Relaxed surfaces of NTi4C2Pt2 (P-3m1)

Miller indices refer to the conventional cell with roughly a = 3.0 Å, c = 13.8 Å. A slab's termination, or an adsorbate's site, needn't be the most stable one. Unless it was free, the lattice is the bulk crystal's, which may come from another functional.

A (0001) slab (2 C, 1 N, 2 Pt and 4 Ti atoms), relaxed in r2SCAN:
9
Lattice="2.9909 0 0 -1.4955 2.5902 0 0 0 26.1726" pbc="T T F"
Pt 1.495 0.863 7.396
Ti 0 0 9.405
C 0 1.727 10.564
Ti 1.495 0.863 11.835
N 0 0 13.086
Ti 0 1.727 14.338
C 1.495 0.863 15.609
Ti 0 0 16.767
Pt 0 1.727 18.777

A (0001) slab with F added as an adsorbate (14 C, 1 F, 7 N, 14 Pt and 28 Ti atoms), relaxed in r2SCAN with the first 35 atoms held:
64
Lattice="-1.4955 7.7707 0 -7.4774 2.5902 0 0 0 26.1726" pbc="T T F"
Pt -1.495 0.863 6.146
Pt -5.982 3.454 6.146
Pt -2.991 3.454 6.146
Pt -7.477 6.044 6.146
Pt -4.486 6.044 6.146
Pt -1.495 6.044 6.146
Pt -5.982 8.634 6.146
Ti 0 0 8.155
Ti -4.486 2.59 8.155
Ti -1.495 2.59 8.155
Ti -5.982 5.18 8.155
Ti -2.991 5.18 8.155
Ti -7.477 7.771 8.155
Ti -4.486 7.771 8.155
C -2.991 1.727 9.314
C -7.477 4.317 9.314
C -4.486 4.317 9.314
C -1.495 4.317 9.314
C -5.982 6.907 9.314
C -2.991 6.907 9.314
C -7.477 9.498 9.314
Ti -1.495 0.863 10.585
Ti -5.982 3.454 10.585
Ti -2.991 3.454 10.585
Ti -7.477 6.044 10.585
Ti -4.486 6.044 10.585
Ti -1.495 6.044 10.585
Ti -5.982 8.634 10.585
N 0 0 11.836
N -4.486 2.59 11.836
N -1.495 2.59 11.836
N -5.982 5.18 11.836
N -2.991 5.18 11.836
N -7.477 7.771 11.836
N -4.486 7.771 11.836
Ti -2.991 1.729 13.086
Ti -7.477 4.317 13.08
Ti -4.488 4.32 13.085
Ti -1.497 4.315 13.085
Ti -5.98 6.906 13.086
Ti -2.988 6.907 13.085
Ti -7.479 9.496 13.086
C -1.496 0.863 14.349
C -5.981 3.453 14.349
C -7.477 6.045 14.349
C -2.991 3.453 14.353
C -4.487 6.045 14.353
C -1.495 6.044 14.353
C -5.982 8.634 14.354
Ti -7.478 2.619 15.527
Ti -4.479 2.591 15.512
Ti -1.471 2.576 15.527
Ti -6.007 5.166 15.527
Ti -2.991 5.18 15.512
Ti -7.482 7.777 15.512
Ti -4.489 7.764 15.512
Pt -3.008 1.741 17.519
Pt -7.477 4.317 17.51
Pt -4.471 4.306 17.518
Pt -1.494 4.336 17.518
Pt -5.962 6.915 17.519
Pt -3.008 6.899 17.518
Pt -7.481 9.476 17.519
F -7.477 4.317 19.531

A (0001) slab with F added as an adsorbate (14 C, 1 F, 7 N, 14 Pt and 28 Ti atoms), relaxed in r2SCAN with the first 35 atoms held:
64
Lattice="-1.4955 7.7707 0 -7.4774 2.5902 0 0 0 26.1726" pbc="T T F"
Pt -1.495 0.863 6.146
Pt -5.982 3.454 6.146
Pt -2.991 3.454 6.146
Pt -7.477 6.044 6.146
Pt -4.486 6.044 6.146
Pt -1.495 6.044 6.146
Pt -5.982 8.634 6.146
Ti 0 0 8.155
Ti -4.486 2.59 8.155
Ti -1.495 2.59 8.155
Ti -5.982 5.18 8.155
Ti -2.991 5.18 8.155
Ti -7.477 7.771 8.155
Ti -4.486 7.771 8.155
C -2.991 1.727 9.314
C -7.477 4.317 9.314
C -4.486 4.317 9.314
C -1.495 4.317 9.314
C -5.982 6.907 9.314
C -2.991 6.907 9.314
C -7.477 9.498 9.314
Ti -1.495 0.863 10.585
Ti -5.982 3.454 10.585
Ti -2.991 3.454 10.585
Ti -7.477 6.044 10.585
Ti -4.486 6.044 10.585
Ti -1.495 6.044 10.585
Ti -5.982 8.634 10.585
N 0 0 11.836
N -4.486 2.59 11.836
N -1.495 2.59 11.836
N -5.982 5.18 11.836
N -2.991 5.18 11.836
N -7.477 7.771 11.836
N -4.486 7.771 11.836
Ti -2.992 1.728 13.081
Ti -7.476 4.318 13.081
Ti -4.486 4.317 13.092
Ti -1.498 4.318 13.086
Ti -5.982 6.905 13.086
Ti -2.991 6.906 13.081
Ti -7.475 9.499 13.086
C -1.495 0.863 14.342
C -5.982 3.454 14.354
C -2.991 3.454 14.354
C -7.478 6.045 14.351
C -4.486 6.044 14.354
C -1.495 6.044 14.351
C -5.982 8.633 14.351
Ti -7.477 2.593 15.503
Ti -4.467 2.582 15.532
Ti -1.498 2.589 15.503
Ti -5.999 5.168 15.532
Ti -2.994 5.201 15.532
Ti -7.477 7.771 15.512
Ti -4.484 7.769 15.503
Pt -2.947 1.711 17.508
Pt -7.513 4.287 17.508
Pt -4.486 4.317 17.527
Pt -1.485 4.308 17.516
Pt -5.979 6.921 17.516
Pt -2.999 6.953 17.508
Pt -7.491 9.493 17.516
F -1.495 0.863 19.268

A (0001) slab with F added as an adsorbate (14 C, 1 F, 7 N, 14 Pt and 28 Ti atoms), relaxed in r2SCAN with the first 35 atoms held:
64
Lattice="-1.4955 7.7707 0 -7.4774 2.5902 0 0 0 26.1726" pbc="T T F"
Pt -1.495 0.863 6.146
Pt -5.982 3.454 6.146
Pt -2.991 3.454 6.146
Pt -7.477 6.044 6.146
Pt -4.486 6.044 6.146
Pt -1.495 6.044 6.146
Pt -5.982 8.634 6.146
Ti 0 0 8.155
Ti -4.486 2.59 8.155
Ti -1.495 2.59 8.155
Ti -5.982 5.18 8.155
Ti -2.991 5.18 8.155
Ti -7.477 7.771 8.155
Ti -4.486 7.771 8.155
C -2.991 1.727 9.314
C -7.477 4.317 9.314
C -4.486 4.317 9.314
C -1.495 4.317 9.314
C -5.982 6.907 9.314
C -2.991 6.907 9.314
C -7.477 9.498 9.314
Ti -1.495 0.863 10.585
Ti -5.982 3.454 10.585
Ti -2.991 3.454 10.585
Ti -7.477 6.044 10.585
Ti -4.486 6.044 10.585
Ti -1.495 6.044 10.585
Ti -5.982 8.634 10.585
N 0 0 11.836
N -4.486 2.59 11.836
N -1.495 2.59 11.836
N -5.982 5.18 11.836
N -2.991 5.18 11.836
N -7.477 7.771 11.836
N -4.486 7.771 11.836
Ti -2.989 1.73 13.087
Ti -7.478 4.318 13.079
Ti -4.485 4.318 13.083
Ti -1.494 4.316 13.09
Ti -5.983 6.908 13.087
Ti -2.992 6.906 13.081
Ti -7.477 9.496 13.079
C -1.497 0.863 14.349
C -5.982 3.454 14.344
C -1.494 6.043 14.35
C -2.99 3.452 14.355
C -7.476 6.046 14.353
C -4.488 6.044 14.352
C -5.98 8.635 14.351
Ti -7.473 2.592 15.494
Ti -4.491 2.583 15.513
Ti -1.472 2.582 15.535
Ti -6 5.18 15.514
Ti -2.998 5.174 15.515
Ti -7.477 7.796 15.534
Ti -4.483 7.768 15.511
Pt -2.999 1.724 17.518
Pt -7.415 4.262 17.509
Pt -4.457 4.316 17.509
Pt -1.49 4.317 17.523
Pt -5.979 6.906 17.52
Pt -3.01 6.912 17.506
Pt -7.514 9.569 17.51
F -6.513 3.162 19.311
